Relaxed structures: MgSnPbBr6

In MgSnPbBr6 at 8 GPa, every Mg atom was replaced by Cu, Zn or Cd. Each began in the structure of MgSnPbBr6, and the atoms and the lattice relaxed at 8 GPa within its symmetry.

CuSnPbBr6 (P312), at 8 GPa, relaxed in PBEsol:
{"group": "P312", "cell": {"a": 6.528, "c": 6.054}, "sites": [["Br", "6l", 0.0158, 0.3257, 0.2179], ["Cu", "1a", 0, 0, 0], ["Pb", "1f", "2/3", "1/3", 0.5], ["Sn", "1d", "1/3", "2/3", 0.5]]}

ZnSnPbBr6 (P312), at 8 GPa, relaxed in PBEsol:
{"group": "P312", "cell": {"a": 6.583, "c": 6.184}, "sites": [["Br", "6l", 0.0061, 0.3251, 0.2126], ["Pb", "1f", "2/3", "1/3", 0.5], ["Sn", "1d", "1/3", "2/3", 0.5], ["Zn", "1a", 0, 0, 0]]}

CdSnPbBr6 (P312), at 8 GPa, relaxed in PBEsol:
{"group": "P312", "cell": {"a": 6.74, "c": 6.223}, "sites": [["Br", "6l", 0.0061, 0.3405, 0.2155], ["Cd", "1a", 0, 0, 0], ["Pb", "1f", "2/3", "1/3", 0.5], ["Sn", "1d", "1/3", "2/3", 0.5]]}
